Relaxed structures from a DFT study of these cases:
- an O vacancy with added 2 H near the interface of monoclinic HfO2(001) on amorphous SiO2
- an O vacancy near the interface of monoclinic HfO2(001) on amorphous SiO2

They can include metastable forms and reference structures, such as a clean host or a free molecule. Learned potentials proposed many of the starting structures, and made any amorphous part.

A periodic cell (H2Hf50O177Si39, charge +3, net moment 1 μB), relaxed in HSE06:
268
Lattice="11.4649 0 0 0.1224 11.5557 0 0 0 26.6217" pbc="T T T"
O 0.529 4.075 0.034
O 10.492 1.828 0.084
O 2.888 8.639 0.069
O 7.951 8.847 0.102
O 3.448 11.318 0.089
O 1.201 6.732 0.217
O 6.124 4.145 0.296
O 2.783 2.291 0.503
O 9.648 5.285 0.544
O 0.599 9.301 0.488
O 7.452 0.264 0.604
Hf 5.691 11.397 0.624
O 5.487 7.014 0.727
Hf 3.577 6.784 0.887
Hf 10.008 9.014 0.943
Hf 0.782 2.234 1.186
Hf 7.737 4.498 1.211
Hf 9.122 0.793 1.372
Hf 4.7 3.188 1.359
Hf 2.401 10.094 1.521
Hf 0.132 5.586 1.558
Hf 6.83 8.005 1.653
O 1.189 0.311 1.773
O 8.292 2.694 1.802
O 3.609 4.92 1.762
O 5.848 9.738 1.885
O 10.639 7.359 2.009
O 5.464 1.465 2.368
O 10.122 10.701 2.395
O 0.907 3.776 2.528
O 7.746 6.172 2.456
O 3.277 8.355 2.558
O 10.819 1.752 2.723
O 8.617 8.673 2.719
O 6.297 4.038 2.811
O 3.836 10.959 2.789
O 1.645 6.265 2.852
O 3.521 2.849 3.21
O 10.326 5.118 3.23
O 8.13 0.557 3.269
O 1.233 9.731 3.254
O 5.875 7.577 3.473
Hf 7.129 2.29 3.637
Hf 0.332 11.549 3.612
Hf 2.624 4.622 3.662
Hf 9.498 6.965 3.677
Hf 4.827 9.344 3.715
Hf 3.964 1.054 3.996
Hf 10.861 3.355 4.112
Hf 6.314 5.696 4.14
Hf 1.763 7.936 4.099
Hf 8.659 10.308 4.066
O 1.927 0.786 4.415
O 8.854 3.033 4.496
O 4.32 5.384 4.499
O 6.652 10.015 4.471
O 11.221 7.562 4.577
O 5.85 1.311 5.036
O 10.534 10.546 5.046
O 1.296 3.639 5.1
O 8.208 5.928 5.118
O 3.634 8.247 5.159
O 11.14 1.465 5.329
O 4.372 10.718 5.349
O 6.593 3.776 5.367
O 2.063 6.078 5.436
O 8.944 8.382 5.383
O 3.581 2.07 5.886
O 10.498 4.391 5.947
O 1.359 8.995 5.91
O 8.275 11.315 5.919
O 5.961 6.618 6.049
Hf 1.587 1.745 6.242
Hf 8.49 4.052 6.276
Hf 3.935 6.368 6.348
Hf 10.854 8.649 6.298
Hf 6.281 10.969 6.263
Hf 9.901 0.427 6.669
Hf 5.303 2.752 6.668
Hf 0.774 5.063 6.744
Hf 3.103 9.669 6.711
Hf 7.703 7.356 6.76
O 8.965 2.237 7.138
O 6.742 9.139 7.147
O 2.137 11.463 7.054
O 4.387 4.554 7.177
O 11.314 6.867 7.241
O 6.195 1.067 7.667
O 1.646 3.381 7.727
O 10.861 10.301 7.651
O 8.572 5.649 7.778
O 3.997 7.977 7.776
O 0.091 1.311 7.948
O 7.004 3.614 7.947
O 4.786 10.525 7.936
O 2.448 5.928 8.062
O 9.354 8.198 8.059
O 8.794 0.076 8.525
O 4.259 2.438 8.526
O 1.993 9.313 8.5
O 11.113 4.712 8.619
O 6.641 7.014 8.698
Hf 7.89 1.859 8.85
Hf 1.077 11.131 8.846
Hf 3.307 4.2 8.946
Hf 5.665 8.801 8.916
Hf 10.268 6.523 8.99
Hf 4.67 0.607 9.256
Hf 7.058 5.149 9.294
Hf 9.381 9.858 9.328
Hf 0.148 2.898 9.351
Hf 2.487 7.583 9.396
O 2.692 0.254 9.682
O 7.409 9.46 9.818
O 9.607 2.468 9.868
O 5.109 4.928 9.928
O 0.522 7.146 9.917
O 11.245 10.133 10.209
O 6.569 0.798 10.279
O 1.98 3.188 10.327
O 4.412 7.714 10.415
O 0.443 1.004 10.548
O 7.313 3.29 10.499
O 8.754 5.516 10.536
O 5.132 10.22 10.51
O 2.788 5.588 10.665
O 9.72 7.913 10.785
O 4.306 1.655 11.049
O 2.125 8.864 11.103
O 11.19 3.929 11.248
O 8.957 10.925 11.161
Hf 2.311 1.205 11.524
Hf 7.029 10.562 11.518
Hf 9.186 3.574 11.575
Hf 4.532 5.931 11.637
Hf 0.2 8.319 11.697
Hf 6.092 2.238 11.784
Hf 10.751 11.54 11.835
Hf 3.856 9.474 11.912
Hf 1.511 4.556 12.047
Hf 8.691 6.913 12.198
O 3.086 11.163 12.37
O 4.98 3.886 12.52
O 7.467 8.63 12.461
O 1.418 6.916 12.627
O 10.997 9.839 12.713
O 7.196 0.717 12.848
O 9.613 1.697 12.768
O 2.527 2.882 12.853
O 7.602 3.115 13.033
O 3.984 7.691 13.01
O 0.698 0.624 13.131
O 9.303 5.018 13.062
O 5.541 10.47 13.095
O 3.214 5.398 13.277
O 10.441 7.085 13.263
H 7.042 8.623 13.327
O 4.786 1.591 13.583
Si 8.228 1.739 13.645
Si 3.98 3.085 13.568
Si 2.677 6.897 13.638
O 0.429 4.759 13.677
Si 10.564 5.559 13.991
Si 5.067 0.045 14.234
O 1.608 9.795 14.271
O 8 6.847 14.508
Si 0.856 11.27 14.467
H 7.494 6.043 14.675
O 3.869 3.505 15.07
O 2.318 7.409 15.118
O 3.965 11.021 15.058
O 10.815 11.014 15.066
O 8.204 1.714 15.256
O 6.18 0.263 15.362
O 9.044 9.02 15.455
O 10.289 5.328 15.559
Si 1.647 8.816 15.586
O 1.564 0.416 15.677
Si 8.304 7.681 15.956
O 0.109 8.664 16.031
Si 10.381 9.771 16.019
Si 6.898 1.41 16.242
Si 2.95 11.156 16.302
O 6.007 2.766 16.391
Si 4.611 3.606 16.5
O 6.834 7.866 16.51
O 4.8 5.192 16.731
O 2.499 9.635 16.692
Si 10.313 5.774 17.131
O 9.131 6.895 17.085
O 3.471 0.39 17.529
O 0.27 6.423 17.493
O 10.093 10.289 17.488
O 3.567 3.018 17.556
O 7.205 0.81 17.697
O 4.614 7.723 17.673
Si 4.268 6.151 17.943
Si 6.097 8.357 17.872
O 6.357 9.934 17.87
O 2.703 5.976 18.185
O 10.036 4.646 18.271
Si 3.104 1.724 18.395
O 1.527 1.714 18.682
Si 7.04 11.124 18.74
Si 1.254 6.319 18.78
Si 10.051 10.597 19.073
O 5.111 5.644 19.212
O 6.685 7.744 19.25
O 10.781 0.368 19.355
O 8.469 10.75 19.411
O 1.288 7.705 19.574
O 3.982 1.739 19.723
Si 10.75 4.349 19.745
O 0.692 5.15 19.733
Si 0.412 1.446 19.835
O 10.747 9.39 19.891
O 5.932 11.397 19.863
O 11.043 2.802 20.017
Si 6.208 6.438 20.085
O 7.466 5.491 20.352
O 1.831 10.085 20.439
Si 0.719 8.9 20.476
Si 4.817 0.782 20.713
O 9.847 4.844 20.986
O 1.192 0.954 21.18
O 5.847 1.69 21.542
O 5.474 6.808 21.482
Si 8.372 4.996 21.596
Si 2.204 11.195 21.576
O 3.803 11.52 21.556
O 5.259 4.183 21.967
O 0.531 8.452 22.023
O 7.775 3.57 22.145
Si 6.272 2.987 22.376
Si 5.044 5.677 22.556
O 8.322 6.147 22.754
O 1.713 10.567 23.007
O 3.543 5.79 23.072
Si 0.742 9.294 23.387
O 6.071 2.485 23.912
O 5.992 5.814 23.86
Si 7.387 6.57 24.02
O 10.78 9.776 23.953
O 10.146 0.675 24.31
O 1.686 4.694 24.341
O 7.127 8.138 24.263
O 11.242 2.967 24.396
Si 3.206 5.154 24.526
O 8.285 10.397 24.481
O 3.537 1.406 24.574
O 1.334 8.367 24.574
O 10.678 5.471 24.756
Si 9.814 10.746 24.78
Si 4.804 2.419 24.883
O 4.109 3.863 24.928
Si 0.319 4.345 25.042
Si 11.095 1.597 25.184
Si 7.286 9.397 25.273
O 8.114 6.001 25.366
O 1.13 1.077 25.681
O 3.456 6.203 25.675
O 5.951 10.176 25.7
Si 9.671 6.186 25.784
Si 2.768 1.087 25.963
O 10.14 7.689 26.02
Si 1.39 8.203 26.169
O 5.2 1.813 26.361
O 9.972 10.757 26.406

A periodic cell (H2Hf50O177Si39, charge +2), relaxed in HSE06:
268
Lattice="11.4649 0 0 0.1224 11.5557 0 0 0 26.6217" pbc="T T T"
O 0.535 4.083 0.033
O 10.495 1.837 0.087
O 2.891 8.647 0.07
O 7.952 8.845 0.096
O 3.451 11.326 0.084
O 1.204 6.739 0.211
O 6.141 4.152 0.296
O 2.787 2.299 0.502
O 9.642 5.295 0.523
O 0.6 9.306 0.491
O 7.457 0.266 0.604
Hf 5.693 11.404 0.629
O 5.486 7.019 0.726
Hf 3.576 6.788 0.89
Hf 10.009 9.017 0.945
Hf 0.786 2.237 1.19
Hf 7.748 4.497 1.221
Hf 9.127 0.794 1.377
Hf 4.71 3.196 1.359
Hf 2.405 10.099 1.525
Hf 0.133 5.59 1.558
Hf 6.831 8.007 1.655
O 1.193 0.315 1.77
O 8.3 2.693 1.802
O 3.613 4.923 1.755
O 5.85 9.74 1.878
O 10.637 7.36 2.004
O 5.466 1.465 2.357
O 10.126 10.7 2.392
O 0.907 3.779 2.526
O 7.748 6.174 2.455
O 3.279 8.356 2.554
O 10.822 1.753 2.721
O 8.619 8.674 2.717
O 6.301 4.036 2.812
O 1.647 6.267 2.844
O 3.843 10.963 2.782
O 3.529 2.855 3.208
O 10.324 5.118 3.219
O 8.136 0.558 3.269
O 1.24 9.735 3.256
O 5.879 7.58 3.471
Hf 7.134 2.291 3.644
Hf 0.333 11.553 3.62
Hf 2.622 4.624 3.667
Hf 9.498 6.967 3.683
Hf 4.829 9.347 3.718
Hf 3.965 1.057 3.997
Hf 10.862 3.357 4.117
Hf 6.314 5.697 4.146
Hf 1.764 7.935 4.103
Hf 8.662 10.308 4.072
O 1.93 0.792 4.406
O 8.855 3.038 4.491
O 4.32 5.39 4.489
O 6.653 10.018 4.462
O 11.222 7.559 4.573
O 5.853 1.313 5.027
O 10.538 10.55 5.042
O 1.298 3.642 5.093
O 8.211 5.929 5.114
O 3.637 8.25 5.154
O 11.143 1.466 5.324
O 4.373 10.72 5.341
O 6.597 3.777 5.365
O 2.063 6.08 5.429
O 8.95 8.381 5.385
O 3.585 2.066 5.883
O 10.498 4.39 5.944
O 1.36 8.984 5.911
O 8.276 11.308 5.917
O 5.961 6.611 6.048
Hf 1.587 1.747 6.247
Hf 8.49 4.052 6.285
Hf 10.857 8.631 6.316
Hf 6.28 10.965 6.266
Hf 3.932 6.367 6.352
Hf 9.904 0.419 6.675
Hf 5.307 2.752 6.671
Hf 3.104 9.668 6.715
Hf 0.768 5.072 6.759
Hf 7.704 7.352 6.77
O 2.133 11.458 7.039
O 8.963 2.232 7.124
O 6.733 9.13 7.128
O 4.385 4.551 7.16
O 11.304 6.863 7.249
O 10.864 10.288 7.645
O 6.199 1.063 7.654
O 1.645 3.377 7.715
O 8.571 5.644 7.774
O 3.998 7.972 7.771
O 0.094 1.304 7.938
O 7.013 3.618 7.948
O 4.787 10.523 7.922
O 2.45 5.926 8.054
O 9.35 8.187 8.068
O 8.809 0.074 8.522
O 4.268 2.44 8.518
O 1.999 9.312 8.499
O 11.119 4.714 8.62
O 6.654 7.018 8.702
Hf 1.076 11.127 8.848
Hf 7.901 1.857 8.853
Hf 3.321 4.205 8.947
Hf 5.665 8.8 8.916
Hf 10.242 6.517 9.042
Hf 4.673 0.606 9.251
Hf 0.155 2.898 9.348
Hf 7.081 5.149 9.315
Hf 9.383 9.844 9.343
Hf 2.487 7.58 9.411
O 2.693 0.262 9.662
O 7.399 9.493 9.782
O 9.616 2.464 9.853
O 5.119 4.919 9.907
O 0.52 7.133 9.915
O 11.25 10.134 10.203
O 6.574 0.811 10.259
O 1.998 3.187 10.304
O 4.424 7.719 10.406
O 0.447 1.001 10.536
O 7.318 3.291 10.492
O 8.806 5.473 10.505
O 5.123 10.229 10.492
O 2.82 5.588 10.647
O 9.702 7.912 10.809
O 4.312 1.645 11.04
O 2.123 8.849 11.101
O 11.216 3.908 11.235
O 8.958 10.927 11.155
Hf 2.312 1.207 11.514
Hf 7.023 10.57 11.509
Hf 9.203 3.588 11.565
Hf 4.574 5.927 11.637
H 6.634 6.144 11.645
Hf 0.169 8.282 11.707
Hf 6.103 2.236 11.776
Hf 10.756 11.533 11.833
Hf 3.856 9.469 11.9
Hf 1.53 4.565 12.028
Hf 8.635 6.915 12.345
O 3.076 11.158 12.345
O 7.403 8.676 12.389
O 4.992 3.879 12.501
O 1.458 6.876 12.579
O 11 9.832 12.707
O 7.198 0.714 12.838
O 9.623 1.68 12.765
O 2.54 2.884 12.831
O 7.615 3.107 13.011
O 3.998 7.69 12.999
O 0.708 0.634 13.116
O 9.351 4.979 13.065
O 5.523 10.487 13.072
O 10.525 7.047 13.212
O 3.252 5.389 13.269
H 7.04 8.643 13.284
O 4.784 1.592 13.572
Si 8.237 1.736 13.633
Si 3.987 3.09 13.552
Si 2.695 6.885 13.615
O 0.472 4.73 13.661
Si 10.607 5.538 13.976
Si 5.058 0.046 14.222
O 1.61 9.81 14.248
O 8.081 7.02 14.288
Si 0.855 11.283 14.454
O 3.961 11.008 15.047
O 10.814 11.042 15.044
O 3.867 3.492 15.058
O 2.294 7.409 15.081
O 8.196 1.71 15.245
O 6.171 0.257 15.349
O 10.386 5.321 15.547
Si 1.618 8.815 15.549
O 8.988 9.131 15.517
O 1.57 0.422 15.665
Si 8.26 7.682 15.751
O 11.539 8.672 15.964
Si 10.364 9.805 16.01
Si 6.893 1.398 16.229
Si 2.941 11.137 16.285
O 5.991 2.742 16.403
O 6.797 7.868 16.375
Si 4.599 3.589 16.489
O 4.771 5.17 16.73
O 2.469 9.621 16.67
O 9.067 6.898 16.931
Si 10.271 5.832 17.088
O 3.463 0.356 17.522
O 3.54 2.991 17.53
O 0.188 6.535 17.528
O 10.22 10.36 17.492
O 4.608 7.711 17.621
O 7.208 0.782 17.678
Si 6.115 8.314 17.765
O 6.356 9.899 17.845
Si 4.227 6.155 17.907
O 2.65 6.009 18.111
O 10.016 4.693 18.236
Si 3.096 1.696 18.374
O 1.521 1.675 18.681
Si 7.042 11.085 18.706
Si 1.225 6.37 18.757
O 6.696 7.677 19.147
Si 10.07 10.603 19.074
O 5.026 5.649 19.211
O 10.751 0.385 19.448
O 8.475 10.708 19.369
O 1.333 7.731 19.593
O 3.991 1.723 19.693
Si 10.736 4.383 19.697
O 0.674 5.191 19.707
Si 0.409 1.465 19.847
O 5.947 11.377 19.846
O 10.758 9.389 19.893
O 11.059 2.84 19.975
Si 6.18 6.421 20.027
O 7.42 5.448 20.31
O 1.827 10.128 20.442
Si 0.735 8.923 20.477
Si 4.833 0.775 20.684
O 9.825 4.855 20.945
O 1.207 1.001 21.198
O 5.483 6.813 21.445
O 5.86 1.698 21.505
Si 8.351 5.001 21.552
Si 2.212 11.232 21.579
O 3.817 11.536 21.551
O 5.25 4.186 21.959
O 0.553 8.477 22.027
O 7.769 3.581 22.137
Si 6.268 2.99 22.355
Si 5.048 5.691 22.528
O 8.309 6.173 22.693
O 1.725 10.597 23.011
O 3.552 5.807 23.063
Si 0.757 9.321 23.388
O 5.999 5.836 23.83
O 6.065 2.473 23.888
Si 7.396 6.591 23.977
O 10.792 9.798 23.951
O 7.133 8.156 24.243
O 10.144 0.69 24.315
O 1.707 4.686 24.34
O 11.245 2.979 24.398
Si 3.224 5.166 24.518
O 8.292 10.406 24.482
O 3.533 1.422 24.572
O 1.344 8.39 24.576
O 10.706 5.49 24.749
Si 9.82 10.758 24.782
Si 4.809 2.425 24.874
O 4.132 3.878 24.918
Si 0.335 4.354 25.041
Si 11.097 1.61 25.187
O 8.137 6.015 25.309
Si 7.29 9.404 25.269
O 1.132 1.086 25.68
O 3.462 6.213 25.67
O 5.957 10.185 25.697
Si 9.68 6.199 25.765
Si 2.771 1.096 25.963
O 10.148 7.701 26.012
Si 1.393 8.212 26.169
O 5.207 1.823 26.352
O 9.977 10.764 26.407

A periodic cell (H2Hf50O177Si39, charge +1, net moment 1 μB), relaxed in HSE06:
268
Lattice="11.4649 0 0 0.1224 11.5557 0 0 0 26.6217" pbc="T T T"
O 0.529 4.086 0.038
O 10.494 1.837 0.092
O 2.878 8.65 0.07
O 7.943 8.84 0.094
O 3.451 11.33 0.082
O 1.188 6.74 0.202
O 6.149 4.157 0.3
O 2.783 2.304 0.503
O 9.633 5.3 0.516
O 0.59 9.31 0.495
O 7.454 0.267 0.606
Hf 5.69 11.408 0.648
O 5.464 7.025 0.739
Hf 3.554 6.79 0.911
Hf 9.999 9.02 0.954
Hf 0.783 2.24 1.201
Hf 7.752 4.496 1.234
Hf 9.122 0.797 1.388
Hf 4.717 3.199 1.371
Hf 2.403 10.104 1.53
Hf 0.126 5.594 1.564
O 3.611 4.917 1.748
Hf 6.822 8.004 1.662
O 1.191 0.321 1.768
O 8.303 2.693 1.806
O 5.852 9.742 1.879
O 10.627 7.36 1.998
O 5.466 1.462 2.357
O 10.123 10.701 2.39
O 0.904 3.784 2.529
O 7.743 6.176 2.457
O 3.28 8.364 2.55
O 10.82 1.755 2.725
O 8.614 8.677 2.716
O 6.3 4.033 2.817
O 1.661 6.277 2.817
O 3.846 10.969 2.777
O 3.535 2.861 3.214
O 10.322 5.123 3.219
O 8.136 0.563 3.273
O 1.241 9.744 3.254
O 5.882 7.588 3.479
Hf 0.211 0.005 3.631
Hf 7.135 2.296 3.665
Hf 2.619 4.63 3.671
Hf 9.492 6.974 3.693
Hf 4.83 9.356 3.727
Hf 3.964 1.061 4.01
Hf 10.857 3.361 4.131
Hf 1.764 7.94 4.105
Hf 8.661 10.311 4.083
Hf 6.314 5.7 4.159
O 1.929 0.8 4.402
O 8.852 3.044 4.495
O 4.319 5.399 4.474
O 6.652 10.03 4.459
O 11.22 7.571 4.559
O 5.853 1.323 5.029
O 10.539 10.56 5.039
O 1.3 3.647 5.091
O 8.214 5.937 5.116
O 3.634 8.259 5.143
O 11.145 1.474 5.326
O 4.375 10.729 5.338
O 6.599 3.785 5.373
O 2.058 6.084 5.398
O 8.949 8.389 5.38
O 3.586 2.062 5.888
O 10.496 4.39 5.945
O 1.358 8.984 5.904
O 8.277 11.313 5.918
O 5.959 6.609 6.048
Hf 1.586 1.754 6.262
Hf 8.486 4.061 6.307
Hf 3.923 6.372 6.35
Hf 10.855 8.634 6.321
Hf 6.279 10.971 6.278
Hf 9.905 0.427 6.687
Hf 5.301 2.764 6.692
Hf 3.1 9.67 6.723
Hf 0.773 5.076 6.763
Hf 7.696 7.361 6.784
O 2.134 11.465 7.031
O 8.965 2.24 7.125
O 4.37 4.553 7.139
O 6.729 9.138 7.117
O 11.293 6.86 7.225
O 10.866 10.29 7.64
O 6.204 1.067 7.658
O 1.64 3.376 7.712
O 4.002 7.974 7.747
O 8.566 5.65 7.776
O 0.097 1.304 7.939
O 4.785 10.534 7.92
O 7.014 3.627 7.966
O 2.442 5.937 8.004
O 9.352 8.196 8.058
O 8.813 0.083 8.519
O 4.276 2.455 8.529
O 2.003 9.326 8.486
O 11.132 4.723 8.617
O 6.664 7.037 8.706
Hf 7.907 1.871 8.868
Hf 5.651 8.816 8.932
Hf 1.091 11.127 8.853
Hf 3.325 4.24 8.968
Hf 10.241 6.523 9.043
Hf 4.689 0.619 9.264
Hf 9.383 9.849 9.344
Hf 0.175 2.907 9.358
Hf 7.077 5.17 9.354
Hf 2.501 7.564 9.419
O 2.708 0.273 9.657
O 5.106 4.927 9.847
O 7.403 9.504 9.774
O 9.632 2.46 9.853
O 0.493 7.181 9.89
O 11.249 10.149 10.197
O 6.599 0.826 10.262
O 2.027 3.194 10.304
O 4.394 7.809 10.363
O 0.469 1.007 10.54
O 7.338 3.295 10.509
O 8.86 5.472 10.496
O 5.149 10.27 10.495
O 2.746 5.693 10.566
O 9.684 7.931 10.802
O 4.338 1.647 11.055
O 2.103 8.874 11.089
O 8.966 10.939 11.149
O 11.247 3.9 11.229
Hf 2.335 1.198 11.524
Hf 7.03 10.572 11.509
Hf 9.239 3.592 11.567
H 6.697 6.075 11.553
Hf 4.632 5.851 11.66
Hf 0.172 8.291 11.697
Hf 6.128 2.241 11.8
Hf 10.767 11.538 11.825
Hf 3.859 9.435 11.875
Hf 1.609 4.59 11.999
Hf 8.632 6.91 12.323
O 3.092 11.145 12.343
O 7.431 8.684 12.384
O 5.05 3.832 12.601
O 1.454 6.906 12.576
O 11.004 9.843 12.708
O 9.649 1.667 12.78
O 2.561 2.868 12.832
O 7.213 0.71 12.851
O 7.656 3.102 13.023
O 3.978 7.746 13.044
O 0.718 0.629 13.121
O 9.367 4.981 13.062
O 5.542 10.46 13.077
O 10.521 7.057 13.199
O 3.243 5.398 13.283
H 7.023 8.633 13.258
O 4.777 1.54 13.602
Si 8.261 1.726 13.639
Si 3.995 3.038 13.577
O 0.498 4.741 13.624
Si 2.697 6.901 13.607
Si 10.64 5.545 13.946
Si 5.062 0.001 14.23
O 8.069 7.009 14.276
O 1.603 9.8 14.259
Si 0.858 11.273 14.452
O 3.831 3.439 15.083
O 2.268 7.388 15.09
O 3.977 10.95 15.07
O 10.818 11.042 15.058
O 8.2 1.692 15.255
O 6.177 0.223 15.361
O 10.424 5.329 15.526
Si 1.606 8.796 15.55
O 8.98 9.125 15.514
O 1.584 0.411 15.661
Si 8.255 7.671 15.731
O 11.524 8.662 15.969
Si 10.357 9.798 16.005
Si 6.892 1.376 16.226
Si 2.939 11.108 16.286
O 5.985 2.719 16.404
O 6.798 7.86 16.373
Si 4.591 3.563 16.492
O 4.764 5.148 16.724
O 2.446 9.603 16.685
O 9.062 6.879 16.911
Si 10.278 5.827 17.062
O 3.458 0.336 17.525
O 0.179 6.543 17.537
O 10.202 10.349 17.492
O 3.549 2.979 17.56
O 4.604 7.694 17.613
O 7.203 0.771 17.686
Si 6.111 8.302 17.757
Si 4.219 6.139 17.893
O 6.346 9.886 17.854
O 2.643 5.999 18.111
O 10.024 4.681 18.212
Si 3.091 1.674 18.374
O 1.513 1.659 18.674
Si 7.036 11.073 18.71
Si 1.22 6.365 18.756
O 6.686 7.665 19.143
Si 10.061 10.592 19.071
O 5.013 5.636 19.203
O 10.741 0.375 19.45
O 8.468 10.695 19.378
O 1.334 7.721 19.603
O 3.971 1.696 19.705
Si 10.729 4.375 19.678
O 0.666 5.184 19.705
Si 0.402 1.456 19.84
O 10.756 9.381 19.892
O 5.944 11.366 19.856
O 11.054 2.832 19.966
Si 6.164 6.409 20.019
O 7.401 5.433 20.302
O 1.825 10.121 20.445
Si 0.733 8.916 20.478
Si 4.827 0.762 20.692
O 9.809 4.846 20.922
O 1.203 0.995 21.192
O 5.468 6.805 21.436
O 5.85 1.695 21.507
Si 8.34 4.997 21.541
Si 2.207 11.227 21.581
O 3.814 11.522 21.565
O 5.237 4.183 21.964
O 0.546 8.475 22.03
O 7.759 3.581 22.136
Si 6.258 2.989 22.358
Si 5.04 5.691 22.53
O 8.302 6.18 22.672
O 1.713 10.598 23.012
O 3.547 5.813 23.072
Si 0.744 9.323 23.39
O 6.001 5.841 23.821
O 6.061 2.472 23.89
O 10.776 9.803 23.94
Si 7.397 6.602 23.965
O 7.127 8.165 24.235
O 10.14 0.694 24.319
O 1.709 4.679 24.346
O 11.239 2.982 24.404
Si 3.221 5.172 24.53
O 8.283 10.411 24.483
O 3.53 1.432 24.576
O 1.33 8.397 24.578
O 10.71 5.496 24.748
Si 9.811 10.761 24.785
Si 4.807 2.431 24.883
O 4.14 3.888 24.918
Si 0.334 4.356 25.048
Si 11.094 1.611 25.194
O 8.144 6.023 25.287
Si 7.281 9.408 25.274
O 1.131 1.085 25.674
O 3.453 6.22 25.68
O 5.95 10.191 25.701
Si 9.681 6.207 25.761
Si 2.768 1.101 25.968
O 10.143 7.711 26.005
Si 1.38 8.217 26.174
O 5.206 1.83 26.357
O 9.972 10.762 26.405
